Relaxed structures from a DFT study of these cases:
- Ga on In's site with added H near the interface of amorphous HfO2 on amorphous In2O3
- Ga on In's site near the interface of amorphous HfO2 on amorphous In2O3

They can include metastable forms and reference structures, such as a clean host or a free molecule. Learned potentials proposed many of the starting structures, and made any amorphous part.

A periodic cell (GaHHf40In51O158, charge +3), relaxed in r2SCAN:
251
Lattice="11 0 0 0 11 0 0 0 26.2338" pbc="T T T"
O 10.916 9.521 0.027
Hf 5.379 5.513 0.154
Hf 7.748 8.24 0.248
O 9.533 7.234 0.316
O 5.856 9.517 0.257
O 10.957 4.588 0.384
In 9.828 0.251 0.604
O 1.114 0.863 0.552
O 3.787 6.56 0.626
O 7.733 0.915 0.723
In 1.703 5.758 0.744
O 2.725 3.732 0.98
O 2.808 9.695 1.154
In 5.755 0.397 1.382
In 0.77 2.92 1.352
In 4.391 8.38 1.474
O 3.805 1.316 1.58
O 8.689 9.474 1.7
O 9.935 2.002 1.85
O 6.615 7.528 1.904
In 7.965 2.862 1.961
O 5.57 4.743 1.979
In 10.653 8.443 1.953
O 1.377 7.327 2.223
In 2.162 0.197 2.456
O 6.118 2.115 2.622
In 4.218 3.149 2.63
O 0.972 4.801 2.854
O 8.254 4.667 3.118
O 0.218 10.26 3.137
O 5.663 10.212 3.232
O 1.372 1.996 3.274
In 6.519 5.976 3.377
In 7.463 9.05 3.36
O 4.244 7.565 3.455
In 10.15 5.448 3.618
O 9.746 7.537 3.719
In 2.388 6.51 3.824
In 10.333 1.418 3.87
O 8.295 1.885 4.022
O 3.476 4.564 4.121
In 6.369 0.933 4.506
O 2.711 10.584 4.506
O 4.332 2.024 4.586
In 1.564 3.645 4.609
O 10.41 3.48 4.788
O 6.985 7.532 4.754
In 4.261 9.089 4.905
O 7.884 10.287 5.008
In 0.846 9.654 5.089
In 8.251 3.629 5.265
O 6.377 4.949 5.266
O 2.285 8.091 5.386
O 1.224 5.642 5.515
O 10.764 0.529 5.706
In 4.75 3.733 5.737
O 9.145 5.561 5.701
In 8.902 7.612 5.734
In 3.225 0.932 6.097
O 6.729 2.415 6.108
O 5.131 10.752 6.126
O 1.857 2.623 6.426
O 10.392 8.914 6.506
In 9.057 10.652 6.637
In 6.084 6.394 6.798
O 4.674 8.014 6.827
In 10.724 4.904 6.927
In 2.595 6.712 7.007
O 4.205 5.285 7.131
O 4.256 2.419 7.411
O 7.476 7.968 7.414
In 0.367 1.621 7.534
O 9.691 3.09 7.503
O 1.943 10.92 7.579
In 6.076 1.49 7.805
In 5.836 9.503 7.776
O 1.534 5.016 8.09
O 7.5 10.908 8.067
O 10.153 6.465 8.258
O 10.226 0.073 8.404
In 2.944 3.612 8.471
O 7.162 5.382 8.546
In 0.446 9.236 8.569
O 1.833 7.665 8.704
O 4.759 0.14 8.956
In 8.393 7.113 9.113
O 1.508 2.192 9.361
In 8.73 3.453 9.362
O 6.68 2.483 9.543
In 2.69 0.383 9.574
In 0.699 6.008 9.719
O 9.631 8.814 9.721
O 6.079 8.909 9.868
In 8.786 10.822 9.97
O 4.018 4.242 10.11
O 10.378 4.411 10.123
In 6.01 4.514 10.058
H 3.317 7.584 10.077
O 1.402 9.986 10.391
O 9.366 1.799 10.647
O 6.724 10.016 10.618
In 5.561 0.923 10.792
O 3.611 7.567 11.014
In 0.364 2.848 11.118
O 7.808 7.297 11.171
O 3.604 1.174 11.324
O 7.73 4.228 11.305
Ga 5.773 7.788 11.352
O 1.659 4.735 11.49
O 0.497 7.146 11.451
O 5.638 5.971 11.598
In 9.672 8.227 11.823
In 1.922 8.675 11.896
In 3.626 5.31 11.964
O 8.97 10.222 12.047
O 6.824 1.028 12.35
In 8.293 2.548 12.439
In 7.659 5.787 12.736
O 0.972 1.573 12.77
O 10.212 3.66 12.889
In 0.219 5.484 12.942
O 5.782 8.653 12.953
In 3.031 2.212 13.071
O 4.496 3.671 13.095
O 0.212 8.995 13.292
In 7.179 10.176 13.315
O 9.462 6.745 13.354
O 3.145 9.121 13.477
In 10.321 10.839 13.54
O 3.724 6.215 13.932
O 9.279 1.545 14.032
O 7.239 3.361 14.177
O 1.622 3.92 14.17
O 6.534 5.931 14.456
O 3.697 0.978 14.596
Hf 0.148 2.625 14.587
O 8.855 9.365 14.636
Hf 4.478 8.071 14.651
Hf 5.454 4.153 14.834
O 0.704 6.343 14.807
In 2.254 10.43 14.821
O 6.931 0.3 15.131
O 0.515 0.52 15.172
Hf 10.457 7.958 15.184
Hf 2.439 5.476 15.482
O 6.266 8.415 15.512
Hf 7.999 2.132 15.674
O 9.695 3.566 15.681
O 1.225 8.806 15.717
O 3.618 3.834 15.872
O 3.88 9.701 16.057
Hf 4.952 0.588 16.216
O 9.114 6.45 16.167
O 5.937 2.539 16.262
O 3.434 7.145 16.265
Hf 7.102 6.805 16.391
Hf 8.091 9.979 16.523
O 9.198 0.72 16.609
O 0.96 2.461 16.567
O 5.746 5.269 16.673
O 9.942 9.028 16.933
Hf 9.378 4.721 17.294
Hf 0.16 0.814 17.426
O 1.832 5.053 17.364
Hf 2.369 8.508 17.369
O 8.068 3.177 17.516
O 6.303 10.736 17.483
O 3.647 1.114 17.602
Hf 2.613 3.114 17.644
O 7.499 8.325 17.672
O 1.451 10.335 17.926
Hf 6.292 3.964 18.05
O 0.792 7.439 18.111
O 7.655 5.602 18.255
O 4.444 3.394 18.536
O 10.649 4.463 18.748
O 8.56 10.223 18.814
O 1.518 1.66 18.935
O 10.09 1.558 19.019
Hf 10.16 8.597 18.959
Hf 6.588 9.633 19.129
O 3.215 9.002 19.203
Hf 2.947 0.116 19.398
Hf 1.275 5.805 19.355
O 5.823 7.836 19.512
O 2.16 3.868 19.613
O 3.211 6.23 19.618
O 9.053 7.25 19.868
O 4.985 10.72 19.885
Hf 0.25 2.931 20.123
O 6.14 4.48 20.095
Hf 7.149 6.408 20.253
O 10.575 9.97 20.342
Hf 8.96 0.562 20.405
Hf 4.111 3.648 20.508
O 7.225 1.786 20.557
O 0.485 7.494 20.599
Hf 4.047 7.63 20.604
O 3.679 1.681 20.778
O 7.212 10.226 21.04
O 0.329 4.94 21.15
O 2 10.699 21.22
O 9.599 2.477 21.314
O 8.466 5.133 21.284
Hf 5.65 0.76 21.517
O 5.495 6.614 21.638
Hf 7.489 3.469 21.809
Hf 0.893 9.102 21.818
Hf 9.904 6.55 21.85
O 1.111 2.46 21.963
O 3.221 4.704 21.952
O 7.832 7.577 21.993
O 5.401 2.845 22.124
O 2.775 7.992 22.127
O 9.306 0.129 22.361
O 10.028 8.531 22.673
O 4.288 10.899 22.713
Hf 2.509 1.056 22.805
Hf 8.056 9.556 22.887
Hf 1.332 4.447 22.999
O 6.527 4.743 23.236
O 0.564 6.431 23.244
Hf 10.257 1.758 23.256
O 6.799 0.295 23.49
O 8.244 2.748 23.481
Hf 6.629 6.749 23.473
Hf 4.472 4.376 23.56
O 6.206 8.785 23.673
O 0.832 0.539 23.751
O 3.011 2.811 23.792
O 9.079 6.305 23.917
O 1.185 8.986 23.892
O 10.772 3.636 23.973
Hf 2.665 7.285 24.112
O 4.692 6.351 24.204
O 2.542 5.224 24.435
Hf 5.061 10.29 24.525
Hf 10.476 7.874 24.732
O 3.156 0.417 24.84
O 8.614 9.059 24.822
O 9.382 1.105 24.994
O 3.565 8.901 24.961
Hf 7.446 1.756 25.065
In 9.403 4.699 25.258
O 4.964 3.821 25.463
O 5.5 1.118 25.554
O 6.885 6.601 25.598
O 1.274 7.318 25.65
Hf 1.823 10.094 25.59
In 3.527 2.231 25.855
O 7.874 3.562 26.134

A periodic cell (GaHHf40In51O158, charge +3), relaxed in r2SCAN:
251
Lattice="11 0 0 0 11 0 0 0 26.2338" pbc="T T T"
O 10.896 9.494 0.029
Hf 7.727 8.163 0.21
Hf 5.618 5.473 0.335
O 9.533 7.154 0.268
O 5.865 9.483 0.261
O 0.02 4.569 0.419
In 1.866 5.664 0.489
O 3.929 6.453 0.543
In 9.834 0.239 0.613
O 1.09 0.812 0.587
O 7.744 0.901 0.738
O 2.733 3.673 1.005
O 2.777 9.599 1.181
In 5.759 0.348 1.396
In 0.778 2.882 1.394
In 4.396 8.292 1.433
O 3.798 1.256 1.598
O 6.524 7.205 1.664
O 8.675 9.356 1.672
O 9.923 1.978 1.89
In 10.709 8.335 1.903
In 7.946 2.86 2.043
O 5.59 4.598 2.114
O 1.453 7.127 2.088
In 2.153 0.139 2.479
O 6.121 2.01 2.663
In 4.205 3.053 2.706
O 0.992 4.777 2.927
O 8.24 4.692 3.103
O 0.229 10.167 3.087
O 5.639 10.142 3.222
O 1.389 1.963 3.286
In 7.503 9.152 3.341
O 4.274 7.481 3.417
In 6.478 5.941 3.461
In 10.131 5.365 3.634
O 9.999 7.476 3.745
In 2.406 6.425 3.813
In 10.307 1.398 3.906
O 8.275 1.962 4.092
O 3.494 4.495 4.177
O 7.137 7.568 4.541
O 2.697 10.534 4.516
In 6.349 0.917 4.573
O 4.343 1.98 4.65
O 10.441 3.42 4.745
In 1.582 3.59 4.677
In 4.264 9.029 4.88
O 7.911 10.395 4.956
In 0.81 9.574 5.061
O 2.259 8.023 5.305
O 6.402 4.99 5.406
In 8.283 3.59 5.46
O 1.282 5.572 5.576
O 10.731 0.454 5.696
O 9.228 5.498 5.694
In 8.94 7.533 5.669
In 4.796 3.685 5.821
In 3.215 0.847 6.14
O 6.695 2.381 6.198
O 5.12 10.667 6.17
O 1.841 2.545 6.45
O 10.379 8.867 6.504
O 4.63 7.896 6.695
In 9.007 10.555 6.676
In 10.761 4.914 7.012
In 2.626 6.697 7.006
In 6.03 6.314 7.094
O 4.187 5.176 7.246
O 7.552 7.869 7.23
O 9.635 3.094 7.419
In 0.331 1.573 7.535
O 4.217 2.315 7.472
O 1.894 10.865 7.599
In 6.025 1.357 7.856
In 5.737 9.319 7.924
O 1.554 4.996 8.147
O 7.427 10.762 8.104
O 10.119 6.44 8.329
O 10.146 0.083 8.405
In 2.963 3.583 8.537
O 7.281 5.19 8.587
In 0.401 9.238 8.575
O 1.781 7.659 8.659
O 4.727 10.953 8.997
In 8.296 7.153 9.079
In 8.649 3.456 9.317
O 5.918 7.733 9.277
O 1.494 2.154 9.362
In 2.672 0.339 9.58
O 6.628 2.421 9.569
O 9.579 8.831 9.697
In 0.705 6.008 9.758
O 10.383 4.347 10.005
In 8.672 10.797 10.001
In 6.005 4.552 10.146
H 3.156 7.501 10.091
O 4.023 4.215 10.18
O 1.337 9.991 10.4
O 9.304 1.813 10.63
In 5.606 0.79 10.813
O 6.694 9.949 10.86
O 3.378 7.485 11.043
In 0.336 2.84 11.095
Ga 6.035 8.013 11.123
O 7.892 7.326 11.18
O 3.636 1.121 11.288
O 7.735 4.285 11.337
O 1.637 4.763 11.489
O 0.416 7.149 11.466
O 5.661 6.106 11.606
In 9.665 8.276 11.822
In 3.634 5.436 11.928
In 1.857 8.684 11.902
O 9.013 10.287 12.071
In 8.267 2.594 12.426
O 6.703 1.199 12.478
In 7.575 5.878 12.742
O 1.049 1.671 12.773
O 10.203 3.68 12.851
In 3.104 2.229 12.964
In 0.198 5.51 12.955
O 5.809 8.569 12.965
O 4.471 3.751 13.102
In 7.106 10.243 13.162
O 0.186 9.016 13.315
O 9.428 6.781 13.4
O 3.115 9.138 13.475
In 10.234 10.827 13.656
O 9.268 1.604 14.028
O 3.723 6.231 13.956
O 7.236 3.462 14.214
O 1.547 4.053 14.208
O 6.486 6.007 14.503
O 3.7 1.033 14.565
Hf 0.163 2.668 14.553
Hf 4.482 8.077 14.569
O 8.798 9.381 14.628
Hf 5.415 4.2 14.837
O 0.709 6.441 14.804
In 2.243 10.494 14.768
O 6.911 0.326 15.116
O 0.514 0.579 15.165
Hf 10.387 7.945 15.15
Hf 2.415 5.525 15.484
Hf 7.977 2.178 15.644
O 6.221 8.448 15.593
O 9.702 3.59 15.681
O 1.123 8.921 15.734
O 3.59 3.873 15.885
O 3.839 9.762 16.037
Hf 4.932 0.625 16.188
O 9.079 6.45 16.161
O 3.383 7.22 16.244
O 5.911 2.572 16.259
Hf 7.071 6.8 16.389
Hf 8.05 10.039 16.479
O 9.193 0.743 16.59
O 0.97 2.512 16.56
O 5.702 5.295 16.704
O 9.881 8.999 16.926
Hf 9.373 4.733 17.284
Hf 2.353 8.59 17.324
Hf 0.141 0.895 17.427
O 1.817 5.1 17.376
O 8.054 3.202 17.503
O 6.284 10.779 17.483
O 3.626 1.142 17.597
Hf 2.606 3.169 17.646
O 7.528 8.383 17.64
O 1.358 10.381 17.97
Hf 6.275 3.976 18.051
O 0.799 7.493 18.096
O 7.642 5.63 18.243
O 4.434 3.409 18.559
O 10.642 4.507 18.754
O 8.565 10.273 18.819
O 1.511 1.727 18.944
O 10.074 1.625 19.028
Hf 10.192 8.657 18.965
O 3.214 9.087 19.141
Hf 6.596 9.709 19.136
Hf 1.27 5.859 19.336
Hf 2.936 0.189 19.394
O 5.841 7.891 19.416
O 2.159 3.931 19.633
O 3.201 6.295 19.604
O 9.053 7.314 19.84
O 4.978 10.749 19.92
Hf 0.245 2.991 20.135
O 6.14 4.508 20.095
Hf 7.165 6.445 20.209
Hf 8.965 0.611 20.425
O 10.561 10.035 20.366
Hf 4.108 3.701 20.529
Hf 4.041 7.732 20.518
O 7.224 1.833 20.576
O 0.477 7.557 20.572
O 3.684 1.732 20.782
O 7.218 10.28 21.055
O 0.314 4.988 21.16
O 1.992 10.774 21.223
O 9.6 2.526 21.338
O 8.469 5.18 21.253
Hf 5.647 0.813 21.54
O 5.501 6.704 21.511
Hf 7.484 3.524 21.817
Hf 9.914 6.59 21.838
Hf 0.892 9.165 21.803
O 1.117 2.528 21.982
O 3.217 4.747 21.994
O 7.837 7.614 21.991
O 5.396 2.883 22.147
O 2.793 8.107 22.052
O 9.302 0.186 22.391
O 10.034 8.572 22.663
O 4.282 10.969 22.744
Hf 2.495 1.106 22.829
Hf 8.066 9.599 22.895
Hf 1.335 4.49 23.003
O 6.49 4.82 23.177
O 0.687 6.523 23.172
Hf 10.248 1.829 23.283
Hf 6.509 6.835 23.381
O 6.805 0.35 23.527
O 8.222 2.817 23.513
Hf 4.474 4.415 23.611
O 6.184 8.863 23.633
O 0.818 0.617 23.771
O 3.03 2.842 23.829
O 9.252 6.307 23.889
O 1.189 9.065 23.865
O 10.777 3.704 24.002
O 4.582 6.456 23.958
Hf 2.66 7.34 24.013
O 2.508 5.254 24.516
Hf 5.052 10.331 24.535
Hf 10.492 7.898 24.697
O 8.606 9.044 24.814
O 3.142 0.433 24.886
O 3.562 8.923 24.943
O 9.386 1.172 25.029
Hf 7.451 1.802 25.098
In 9.419 4.779 25.34
O 6.91 6.576 25.422
O 5.007 3.896 25.505
O 5.505 1.145 25.592
O 1.303 7.378 25.619
Hf 1.826 10.077 25.612
In 3.579 2.247 25.879
O 7.845 3.641 26.204

A periodic cell (GaHHf40In51O158, charge +3), relaxed in r2SCAN:
251
Lattice="11 0 0 0 11 0 0 0 26.2338" pbc="T T T"
O 10.896 9.528 0.016
Hf 7.734 8.217 0.189
O 5.872 9.522 0.248
Hf 5.595 5.468 0.271
O 9.534 7.19 0.254
O 10.987 4.604 0.425
In 1.821 5.71 0.515
In 9.838 0.272 0.629
O 1.082 0.848 0.598
O 3.925 6.459 0.567
O 7.735 0.936 0.749
O 2.723 3.701 1.003
O 2.814 9.66 1.164
In 5.737 0.382 1.382
In 0.764 2.926 1.412
In 4.387 8.316 1.396
O 3.782 1.289 1.6
O 6.559 7.343 1.729
O 8.692 9.393 1.663
O 9.914 2.025 1.916
In 10.707 8.336 1.879
In 7.935 2.898 2.03
O 5.635 4.631 2.071
O 1.45 7.197 2.077
In 2.135 0.152 2.474
O 6.113 2.046 2.663
In 4.218 3.09 2.664
O 1 4.711 2.936
O 0.212 10.16 3.072
O 8.228 4.71 3.233
O 5.603 10.166 3.215
O 1.338 1.933 3.326
In 7.448 9.127 3.273
In 6.351 6.03 3.449
O 4.312 7.445 3.398
In 10.181 5.371 3.64
In 2.396 6.408 3.723
O 9.956 7.458 3.75
In 10.288 1.436 3.944
O 8.271 1.973 4.087
O 3.526 4.513 4.15
In 6.353 0.922 4.542
O 2.67 10.517 4.521
O 4.311 1.977 4.625
In 1.621 3.565 4.645
O 7.047 7.621 4.595
In 4.265 9.031 4.838
O 10.425 3.482 4.903
O 7.906 10.379 4.894
In 0.768 9.512 5.005
O 2.249 8 5.216
In 8.2 3.705 5.321
O 6.348 5.037 5.378
O 1.312 5.537 5.58
In 8.852 7.547 5.628
O 10.729 0.426 5.708
In 4.788 3.671 5.791
O 9.204 5.545 5.918
In 3.199 0.832 6.111
O 6.689 2.434 6.166
O 5.108 10.666 6.166
O 1.817 2.553 6.478
O 10.314 8.824 6.487
In 8.988 10.552 6.622
O 4.608 7.886 6.654
In 10.841 4.71 6.927
In 2.638 6.681 6.893
In 5.98 6.301 7.08
O 4.154 5.147 7.242
O 4.218 2.286 7.425
O 7.502 7.819 7.359
In 0.329 1.518 7.558
O 9.727 3.005 7.588
O 1.884 10.863 7.629
In 6.024 1.325 7.787
In 5.687 9.302 7.961
O 7.421 10.743 8.023
O 1.519 4.916 8.21
O 10.126 0.021 8.418
O 1.575 7.609 8.396
In 2.946 3.51 8.479
In 0.412 9.279 8.542
O 7.207 5.201 8.584
O 10.117 5.838 8.793
O 4.714 10.977 8.967
In 8.371 7.028 9.079
In 8.563 3.376 9.303
O 1.468 2.108 9.406
O 5.398 7.776 9.377
O 6.621 2.372 9.526
In 2.685 0.29 9.601
O 9.634 8.69 9.656
O 10.008 4.864 9.934
In 1.169 6.106 9.854
In 8.682 10.719 9.965
In 5.948 4.54 10.132
O 3.996 4.048 10.172
H 3.742 7.312 10.265
O 1.414 9.861 10.398
O 9.384 1.859 10.611
O 6.78 9.922 10.608
In 5.647 0.723 10.781
O 3.015 7.037 10.874
Ga 6.122 8.088 11.041
In 0.357 2.772 11.121
O 7.849 7.265 11.091
O 3.67 0.943 11.326
O 7.665 4.223 11.313
O 1.537 4.613 11.43
O 0.41 7.081 11.517
O 5.575 6.068 11.602
In 9.649 8.209 11.818
In 1.88 8.587 11.949
In 3.599 5.176 11.955
O 9.033 10.236 12.038
O 6.767 1.103 12.435
In 8.251 2.579 12.434
O 10.184 3.631 12.732
In 7.486 5.82 12.731
O 1.033 1.585 12.788
O 5.881 8.626 12.826
In 3.117 2.033 12.986
In 0.105 5.471 12.981
O 4.479 3.55 13.082
O 9.326 6.731 13.348
O 0.191 8.986 13.318
In 7.173 10.23 13.302
O 3.195 8.931 13.491
In 10.313 10.847 13.585
O 3.731 5.954 13.939
O 9.269 1.592 14.021
O 7.224 3.576 14.187
O 1.472 4.048 14.187
O 6.286 6.147 14.43
Hf 4.673 7.777 14.396
O 3.736 0.879 14.56
Hf 0.156 2.628 14.593
O 8.823 9.43 14.649
Hf 5.322 4.218 14.834
O 0.643 6.426 14.797
In 2.305 10.34 14.802
O 6.926 0.372 15.149
O 0.565 0.523 15.161
Hf 10.418 8.017 15.21
Hf 2.35 5.526 15.496
O 6.162 8.492 15.508
Hf 7.956 2.229 15.629
O 9.697 3.647 15.624
O 1.188 8.846 15.744
O 3.536 3.854 15.866
O 9.051 6.522 16.146
O 3.423 7.217 16.115
O 5.895 2.62 16.233
Hf 4.914 0.605 16.26
O 3.75 9.877 16.321
Hf 7.057 6.907 16.416
Hf 8.092 10.1 16.543
O 9.197 0.829 16.592
O 0.936 2.494 16.557
O 5.722 5.335 16.66
O 9.921 9.111 16.944
Hf 9.366 4.781 17.254
Hf 2.422 8.568 17.333
Hf 0.141 0.852 17.441
O 1.8 5.109 17.378
O 8.054 3.25 17.468
O 6.316 10.843 17.513
O 3.637 1.246 17.644
O 7.464 8.423 17.647
Hf 2.584 3.156 17.667
Hf 6.27 4.026 18.028
O 1.372 10.35 18.008
O 0.779 7.481 18.089
O 7.637 5.669 18.23
O 4.406 3.539 18.529
O 10.616 4.519 18.734
O 8.557 10.298 18.82
O 1.485 1.718 18.936
O 10.066 1.621 19.03
Hf 10.211 8.673 18.959
Hf 6.584 9.708 19.141
O 3.197 9.05 19.204
Hf 1.247 5.87 19.34
Hf 2.919 0.173 19.388
O 5.821 7.902 19.47
O 2.126 3.925 19.633
O 3.197 6.263 19.602
O 9.062 7.326 19.838
O 4.961 10.774 19.886
Hf 0.22 3 20.128
O 6.153 4.522 20.077
Hf 7.163 6.465 20.209
Hf 8.949 0.626 20.426
O 10.558 10.047 20.37
Hf 4.093 3.749 20.511
O 7.212 1.853 20.576
O 0.488 7.57 20.577
Hf 4.039 7.686 20.552
O 3.684 1.766 20.746
O 7.194 10.303 21.052
O 0.292 5.005 21.151
O 1.995 10.792 21.223
O 9.579 2.549 21.334
O 8.449 5.204 21.277
Hf 5.612 0.847 21.495
O 5.501 6.648 21.548
Hf 7.473 3.54 21.822
Hf 9.903 6.615 21.833
Hf 0.895 9.178 21.799
O 1.097 2.541 21.977
O 3.198 4.773 21.99
O 7.825 7.647 21.975
O 5.377 2.923 22.125
O 2.794 8.098 22.076
O 9.288 0.205 22.389
O 4.285 0 22.732
O 10.032 8.595 22.656
Hf 2.478 1.125 22.825
Hf 8.05 9.62 22.889
Hf 1.315 4.513 23.003
O 6.5 4.805 23.237
O 0.647 6.531 23.187
Hf 10.235 1.845 23.282
Hf 6.539 6.825 23.385
O 8.212 2.815 23.512
O 6.808 0.352 23.552
Hf 4.463 4.428 23.596
O 6.184 8.858 23.645
O 0.806 0.636 23.769
O 3.011 2.861 23.821
O 9.194 6.344 23.883
O 1.197 9.084 23.857
O 10.754 3.727 23.991
O 4.607 6.448 24.02
Hf 2.668 7.349 24.03
O 2.493 5.272 24.512
Hf 5.054 10.351 24.522
Hf 10.493 7.926 24.685
O 8.616 9.087 24.805
O 3.131 0.444 24.868
O 9.385 1.201 25.043
O 3.573 8.931 24.951
Hf 7.443 1.809 25.094
In 9.407 4.807 25.327
O 4.976 3.888 25.497
O 6.908 6.611 25.459
O 5.486 1.168 25.589
O 1.306 7.417 25.611
Hf 1.825 10.087 25.611
In 3.537 2.256 25.871
O 7.825 3.678 26.209

A periodic cell (GaHHf40In51O158, charge +3), relaxed in r2SCAN:
251
Lattice="11 0 0 0 11 0 0 0 26.2338" pbc="T T T"
O 10.892 9.498 0.026
Hf 7.724 8.188 0.198
O 5.866 9.489 0.243
Hf 5.567 5.486 0.306
O 9.527 7.164 0.26
O 0.014 4.58 0.403
In 1.841 5.688 0.511
In 9.835 0.242 0.602
O 1.093 0.817 0.579
O 3.903 6.484 0.567
O 7.742 0.9 0.729
O 2.729 3.685 0.999
O 2.782 9.607 1.177
In 5.758 0.352 1.381
In 0.775 2.896 1.382
In 4.407 8.318 1.46
O 3.794 1.259 1.587
O 6.532 7.274 1.716
O 8.659 9.363 1.673
O 9.925 1.988 1.867
In 10.673 8.347 1.909
In 7.947 2.85 2.021
O 5.582 4.612 2.082
O 1.41 7.154 2.109
In 2.146 0.143 2.469
O 6.115 2.019 2.649
In 4.199 3.056 2.687
O 0.973 4.774 2.915
O 8.251 4.676 3.087
O 0.205 10.184 3.084
O 5.618 10.116 3.185
O 1.381 1.966 3.277
In 7.46 9.066 3.323
In 6.503 5.913 3.432
O 4.245 7.475 3.428
In 10.126 5.385 3.647
O 9.898 7.492 3.74
In 2.386 6.42 3.803
In 10.311 1.388 3.876
O 8.278 1.922 4.069
O 3.48 4.479 4.166
In 6.35 0.885 4.536
O 2.669 10.525 4.504
O 4.337 1.94 4.623
O 7.055 7.529 4.609
In 1.56 3.594 4.663
O 10.421 3.418 4.752
In 4.225 9.009 4.882
O 7.877 10.336 4.928
In 0.783 9.569 5.052
O 6.395 4.912 5.347
O 2.238 8.02 5.307
In 8.29 3.555 5.437
O 1.246 5.576 5.558
O 10.728 0.471 5.685
O 9.185 5.509 5.696
In 8.881 7.547 5.709
In 4.776 3.637 5.795
In 3.201 0.836 6.12
O 5.08 10.618 6.148
O 6.698 2.338 6.168
O 1.855 2.562 6.441
O 10.325 8.883 6.486
In 8.992 10.598 6.631
O 4.606 7.855 6.736
In 10.734 4.941 7.006
In 6.04 6.262 6.957
In 2.615 6.686 7.002
O 4.18 5.151 7.206
O 7.45 7.858 7.296
O 9.618 3.116 7.428
In 0.338 1.607 7.516
O 4.223 2.293 7.454
O 1.891 10.872 7.584
In 6.038 1.338 7.841
In 5.707 9.323 7.868
O 7.432 10.753 8.046
O 1.545 4.999 8.135
O 10.16 0.121 8.367
O 10.032 6.414 8.356
In 2.952 3.573 8.503
O 7.191 5.261 8.579
O 1.654 7.656 8.562
In 0.387 9.278 8.555
O 4.745 10.986 9.021
In 8.223 7.202 9.159
In 8.671 3.514 9.333
O 1.493 2.148 9.352
O 6.646 2.439 9.532
In 2.683 0.33 9.567
O 5.983 8.137 9.593
In 0.712 6.047 9.735
O 9.586 8.877 9.688
O 10.415 4.376 10
In 8.791 10.879 9.99
In 5.988 4.496 10.118
O 4.014 4.12 10.179
H 6.552 9.472 10.261
O 1.375 9.96 10.39
O 9.345 1.856 10.632
In 5.572 0.994 10.826
O 6.857 10.28 10.76
In 0.35 2.853 11.097
O 8.022 7.253 11.212
O 3.595 1.096 11.317
O 7.752 4.245 11.29
O 3.487 7.351 11.264
Ga 5.329 7.726 11.272
O 1.618 4.707 11.499
O 0.465 7.136 11.467
O 5.675 5.93 11.663
In 9.716 8.285 11.818
In 1.949 8.622 11.856
In 3.59 5.309 11.97
O 9.032 10.295 12.081
In 8.273 2.59 12.44
O 6.695 1.205 12.508
In 7.663 5.868 12.706
O 0.999 1.651 12.784
O 10.194 3.694 12.858
O 5.735 8.622 12.895
In 3.05 2.178 13.009
In 0.217 5.51 12.963
O 4.455 3.656 13.09
In 7.118 10.226 13.146
O 0.228 9.025 13.307
O 9.498 6.788 13.444
O 3.097 9.08 13.53
In 10.264 10.83 13.647
O 9.266 1.599 14.037
O 3.928 6.073 14.099
O 7.211 3.456 14.196
O 1.546 4.04 14.22
O 6.635 5.99 14.493
O 3.674 0.987 14.583
Hf 0.14 2.669 14.571
Hf 4.472 8.059 14.626
O 8.8 9.373 14.627
Hf 5.396 4.259 14.795
O 0.792 6.471 14.776
In 2.225 10.454 14.785
O 6.904 0.32 15.111
Hf 10.4 7.93 15.136
O 0.514 0.579 15.185
Hf 2.436 5.5 15.518
Hf 7.952 2.188 15.637
O 6.213 8.432 15.569
O 9.68 3.601 15.678
O 1.105 8.92 15.77
O 3.59 3.836 15.898
O 3.834 9.75 16.075
Hf 4.928 0.631 16.191
O 9.135 6.454 16.191
O 5.898 2.583 16.253
O 3.347 7.227 16.255
Hf 7.108 6.802 16.367
Hf 8.057 10.053 16.47
O 9.183 0.758 16.592
O 0.941 2.52 16.578
O 5.692 5.332 16.672
O 9.895 9.02 16.923
Hf 9.372 4.727 17.299
Hf 0.13 0.886 17.43
O 1.824 5.089 17.393
Hf 2.346 8.594 17.36
O 8.034 3.206 17.502
O 6.282 10.772 17.475
O 3.624 1.143 17.606
O 7.552 8.387 17.628
Hf 2.602 3.147 17.655
Hf 6.252 3.994 18.016
O 1.364 10.381 17.981
O 0.793 7.486 18.114
O 7.635 5.635 18.225
O 4.428 3.417 18.559
O 10.643 4.504 18.767
O 8.564 10.277 18.817
O 10.069 1.625 19.029
O 1.505 1.717 18.951
Hf 10.18 8.648 18.961
Hf 6.598 9.703 19.126
O 3.208 9.079 19.173
Hf 2.936 0.186 19.403
Hf 1.27 5.852 19.353
O 5.843 7.885 19.416
O 2.157 3.921 19.644
O 3.206 6.285 19.611
O 9.052 7.299 19.838
O 4.982 10.751 19.908
Hf 0.244 2.985 20.14
O 6.141 4.509 20.079
Hf 7.161 6.438 20.203
Hf 8.96 0.609 20.421
O 10.559 10.023 20.361
Hf 4.108 3.704 20.528
Hf 4.048 7.716 20.534
O 7.223 1.827 20.577
O 0.474 7.545 20.585
O 3.683 1.731 20.781
O 7.215 10.274 21.048
O 0.315 4.983 21.169
O 1.986 10.771 21.228
O 9.596 2.525 21.335
O 8.463 5.176 21.253
Hf 5.644 0.809 21.532
O 5.507 6.69 21.527
Hf 7.483 3.517 21.81
Hf 9.907 6.587 21.839
Hf 0.889 9.159 21.801
O 1.111 2.522 21.988
O 3.215 4.75 21.996
O 7.836 7.614 21.981
O 5.394 2.885 22.14
O 2.79 8.087 22.061
O 9.302 0.18 22.383
O 10.031 8.569 22.662
O 4.279 10.96 22.734
Hf 2.491 1.1 22.831
Hf 8.062 9.596 22.885
Hf 1.33 4.487 23.013
O 6.495 4.806 23.189
O 0.656 6.51 23.198
Hf 10.246 1.823 23.277
Hf 6.538 6.819 23.391
O 6.8 0.341 23.515
O 8.219 2.805 23.501
Hf 4.474 4.412 23.604
O 6.19 8.848 23.637
O 0.815 0.612 23.773
O 3.024 2.842 23.827
O 9.203 6.314 23.886
O 1.188 9.059 23.861
O 10.765 3.701 23.999
O 4.603 6.442 23.996
Hf 2.665 7.335 24.023
O 2.507 5.257 24.518
Hf 5.052 10.325 24.526
Hf 10.489 7.897 24.696
O 8.609 9.056 24.809
O 3.14 0.426 24.878
O 3.564 8.921 24.936
O 9.382 1.164 25.018
Hf 7.449 1.797 25.086
In 9.407 4.78 25.33
O 4.992 3.893 25.504
O 6.901 6.582 25.453
O 5.5 1.146 25.578
O 1.307 7.394 25.622
Hf 1.825 10.069 25.61
In 3.565 2.243 25.873
O 7.849 3.625 26.186
